Relaxed structures: Fm-3m CaS(100) on P-421m BaS3(100)

5 cells of CaS(100) on 3 of BaS3(100), with [011] along [001]; the film is strained by +3.6% and +2.5% in the plane and −0.9% along its normal. The learned potential PET-MAD placed the film on the substrate, for up to three pairs of terminations. DFT then relaxed up to 6 Å on each side of the interface, with the rest of the substrate held and the rest of the film rigid, and the same atoms of each slab alone.

The interface (18 Ba, 35 Ca and 89 S atoms), relaxed in r2SCAN+rVV10:
142
Lattice="4.1638 0 0 0 20.6065 0 0 0 53.76" pbc="T T F"
S 2.135 1.434 7.337
S 2.135 8.303 7.337
S 2.135 15.172 7.337
S 3.255 0.137 8.473
S 3.255 7.006 8.473
S 3.255 13.875 8.473
Ba 4.144 3.363 8.808
Ba 4.144 10.231 8.808
Ba 4.144 17.1 8.808
S 2.137 5.71 9.723
S 2.137 12.579 9.723
S 2.137 19.448 9.723
S 1.987 2.168 10.879
S 1.987 9.037 10.879
S 1.987 15.905 10.879
Ba 4.136 6.821 12.038
Ba 4.136 13.69 12.038
Ba 4.136 20.559 12.038
S 0.856 3.409 12.106
S 0.856 10.277 12.106
S 0.856 17.146 12.106
S 1.986 4.665 13.299
S 1.986 11.534 13.299
S 1.986 18.403 13.299
S 2.177 1.231 14.272
S 2.177 8.1 14.272
S 2.177 14.969 14.272
S 3.3 0 15.502
Ba 0 3.434 15.502
S 3.3 6.869 15.502
Ba 0 10.303 15.502
S 3.3 13.738 15.502
Ba 0 17.172 15.502
S 2.177 5.638 16.733
S 2.177 12.507 16.733
S 2.177 19.376 16.733
S 1.986 2.204 17.706
S 1.986 9.072 17.706
S 1.986 15.941 17.706
Ba 0 0 18.937
S 0.864 3.434 18.937
Ba 0 6.869 18.937
S 0.864 10.303 18.937
Ba 0 13.738 18.937
S 0.864 17.172 18.937
S 1.986 4.665 20.168
S 1.986 11.534 20.168
S 1.986 18.403 20.168
S 2.177 1.231 21.14
S 2.177 8.1 21.14
S 2.177 14.969 21.14
Ba 4.158 17.141 22.316
S 3.301 20.588 22.349
Ba 0.028 3.427 22.408
S 3.312 6.883 22.378
S 3.311 13.738 22.364
Ba 0.013 10.293 22.462
S 2.189 5.654 23.627
S 2.185 12.543 23.631
S 2.171 19.335 23.571
S 1.965 15.981 24.511
S 2.013 2.091 24.579
S 1.978 9.101 24.781
S 0.843 17.237 25.742
Ba 0.015 20.469 25.683
S 0.864 3.36 25.769
Ba 4.145 6.782 25.834
Ba 4.101 13.904 25.773
S 0.83 10.407 25.953
S 2.075 4.649 26.848
S 2.017 11.826 26.893
S 2.098 18.326 27.013
S 3.781 14.704 29.243
S 3.777 6.591 29.311
Ca 1.694 16.875 29.424
S 3.785 2.296 29.517
Ca 1.655 4.363 29.528
Ca 1.724 8.649 29.626
Ca 1.699 12.567 29.572
S 3.777 18.984 29.589
Ca 1.708 0.319 29.712
S 3.825 10.561 29.67
Ca 3.786 14.749 32.245
Ca 3.781 2.384 32.331
S 1.701 4.46 32.313
Ca 3.785 6.511 32.278
S 1.709 12.716 32.344
S 1.701 16.788 32.272
Ca 3.779 18.852 32.34
S 1.701 0.33 32.406
S 1.712 8.529 32.365
Ca 3.796 10.628 32.371
Ca 1.705 0.322 35.142
S 3.787 2.383 35.142
Ca 1.705 4.444 35.142
S 3.787 6.504 35.142
Ca 1.705 8.565 35.142
S 3.787 10.626 35.142
Ca 1.705 12.686 35.142
S 3.787 14.747 35.142
Ca 1.705 16.808 35.142
S 3.787 18.868 35.142
S 1.705 0.322 37.958
Ca 3.787 2.383 37.958
S 1.705 4.444 37.958
Ca 3.787 6.504 37.958
S 1.705 8.565 37.958
Ca 3.787 10.626 37.958
S 1.705 12.686 37.958
Ca 3.787 14.747 37.958
S 1.705 16.808 37.958
Ca 3.787 18.868 37.958
Ca 1.705 0.322 40.773
S 3.787 2.383 40.773
Ca 1.705 4.444 40.773
S 3.787 6.504 40.773
Ca 1.705 8.565 40.773
S 3.787 10.626 40.773
Ca 1.705 12.686 40.773
S 3.787 14.747 40.773
Ca 1.705 16.808 40.773
S 3.787 18.868 40.773
S 1.703 0.322 43.573
Ca 3.788 2.382 43.605
S 1.703 4.443 43.573
Ca 3.788 6.503 43.605
S 1.703 8.564 43.573
Ca 3.788 10.624 43.605
S 1.703 12.686 43.573
Ca 3.788 14.746 43.605
S 1.703 16.807 43.573
Ca 3.788 18.867 43.605
Ca 1.706 0.319 46.328
Ca 1.706 4.44 46.328
Ca 1.706 8.561 46.328
Ca 1.706 12.683 46.328
Ca 1.706 16.804 46.328
S 3.788 2.381 46.413
S 3.788 6.502 46.413
S 3.788 10.624 46.413
S 3.788 14.745 46.413
S 3.788 18.866 46.413

The strained slab of Fm-3m CaS(100) alone (35 Ca and 35 S atoms), relaxed in r2SCAN+rVV10:
70
Lattice="4.1638 0 0 0 20.6065 0 0 0 30.24" pbc="T T F"
S 3.794 2.396 6.664
S 3.793 6.519 6.665
S 3.795 10.639 6.664
S 3.795 14.759 6.665
S 3.795 18.88 6.664
Ca 1.713 0.332 6.751
Ca 1.71 4.454 6.751
Ca 1.713 8.575 6.75
Ca 1.713 12.697 6.751
Ca 1.713 16.816 6.751
S 1.711 0.336 9.506
Ca 3.792 2.396 9.474
S 1.71 4.458 9.507
Ca 3.794 6.517 9.474
S 1.71 8.579 9.505
Ca 3.794 10.639 9.474
S 1.711 12.7 9.505
Ca 3.795 14.76 9.474
S 1.711 16.822 9.505
Ca 3.794 18.881 9.474
Ca 1.712 0.337 12.305
S 3.794 2.398 12.305
Ca 1.712 4.458 12.305
S 3.794 6.519 12.305
Ca 1.712 8.58 12.305
S 3.794 10.64 12.305
Ca 1.712 12.701 12.305
S 3.794 14.762 12.305
Ca 1.712 16.822 12.305
S 3.794 18.883 12.305
S 1.712 0.337 15.121
Ca 3.794 2.398 15.121
S 1.712 4.458 15.121
Ca 3.794 6.519 15.121
S 1.712 8.58 15.121
Ca 3.794 10.64 15.121
S 1.712 12.701 15.121
Ca 3.794 14.762 15.121
S 1.712 16.822 15.121
Ca 3.794 18.883 15.121
Ca 1.712 0.337 17.936
S 3.794 2.398 17.936
Ca 1.712 4.458 17.936
S 3.794 6.519 17.936
Ca 1.712 8.58 17.936
S 3.794 10.64 17.936
Ca 1.712 12.701 17.936
S 3.794 14.762 17.936
Ca 1.712 16.822 17.936
S 3.794 18.883 17.936
S 1.71 0.337 20.736
S 1.71 4.458 20.736
S 1.71 8.579 20.736
S 1.71 12.7 20.736
S 1.71 16.822 20.736
Ca 3.795 2.397 20.767
Ca 3.795 6.518 20.767
Ca 3.795 10.639 20.767
Ca 3.795 14.761 20.767
Ca 3.795 18.882 20.767
Ca 1.714 0.334 23.491
Ca 1.714 4.455 23.491
Ca 1.714 8.576 23.491
Ca 1.714 12.697 23.491
Ca 1.714 16.819 23.491
S 3.795 2.396 23.576
S 3.795 6.517 23.576
S 3.795 10.639 23.576
S 3.795 14.76 23.576
S 3.795 18.881 23.576
